Relaxed surfaces of Ta3Ge (I-4)

Miller indices refer to the conventional cell with roughly a = 10.4 Å, c = 5.2 Å. A slab's termination, or an adsorbate's site, needn't be the most stable one. Unless it was free, the lattice is the bulk crystal's, which may come from another functional.

A (210) slab (20 Ge and 60 Ta atoms), relaxed in r2SCAN with the first 32 atoms held:
80
Lattice="5.1578 0 0 0 23.15 0 0 0 27.1716" pbc="T T F"
Ta 1.239 5.745 11.704
Ge 2.647 3.534 11.773
Ta 3.762 19.601 11.795
Ta 5.109 10.525 12.08
Ta 0.049 3.124 12.321
Ge 5.089 0.502 12.366
Ta 3.974 13.366 12.352
Ta 1.34 18.086 12.386
Ta 2.628 8.451 12.535
Ge 2.51 11.073 12.49
Ta 3.918 16.639 12.471
Ta 1.396 21.359 12.505
Ta 2.53 1.05 12.777
Ge 0.069 8.041 13.084
Ta 1.183 15.124 13.062
Ta 3.818 5.83 13.152
Ta 3.818 21.95 14.019
Ta 1.183 12.656 14.11
Ge 0.069 19.739 14.088
Ta 2.53 3.58 14.395
Ta 2.628 19.329 14.636
Ta 1.396 6.421 14.667
Ta 3.918 11.141 14.701
Ge 2.51 16.707 14.681
Ge 5.089 4.128 14.805
Ta 1.34 9.694 14.786
Ta 3.974 14.414 14.82
Ta 0.049 1.506 14.85
Ta 5.109 17.255 15.092
Ge 2.647 1.096 15.399
Ta 3.762 8.179 15.377
Ta 1.239 22.035 15.467
Ge 2.421 1.739 7.627
Ta 5.025 1.216 7.731
Ta 4.088 3.802 7.934
Ge 0.129 21.795 8.057
Ta 2.672 22.307 8.118
Ta 1.034 5.915 8.848
Ta 3.766 19.807 8.837
Ge 0.254 10.541 9.334
Ta 1.259 3.398 9.466
Ta 3.934 12.624 9.777
Ge 2.817 7.468 9.953
Ta 2.546 17.498 10.013
Ge 5.15 17.942 9.988
Ta 1.365 20.313 9.977
Ta 1.297 0.392 10.132
Ta 3.856 1.86 10.063
Ta 2.771 10.092 10.103
Ta 3.937 5.075 10.171
Ta 0.226 8.104 10.394
Ge 2.641 14.908 10.389
Ta 0.052 15.329 10.402
Ta 3.8 22.068 10.695
Ta 1.258 12.751 10.902
Ta 1.263 15.016 16.253
Ta 3.804 5.711 16.474
Ta 0.044 12.445 16.775
Ge 2.635 12.864 16.79
Ta 0.004 19.726 16.779
Ta 1.295 4.26 17.035
Ge 2.581 20.371 17.021
Ta 3.973 22.679 16.98
Ta 3.858 2.776 17.09
Ta 1.373 7.454 17.209
Ge 5.153 9.83 17.188
Ta 2.55 10.278 17.161
Ta 2.806 17.778 17.191
Ta 3.921 15.143 17.385
Ta 1.205 1.27 17.706
Ge 0.295 17.171 17.872
Ta 3.779 7.959 18.341
Ta 1.259 21.968 18.587
Ta 2.677 5.442 19.053
Ge 0.134 5.958 19.127
Ta 1.299 19.337 19.162
Ta 3.929 20.758 19.199
Ta 4.126 0.607 19.332
Ta 5.086 3.361 19.417
Ge 2.507 2.823 19.534
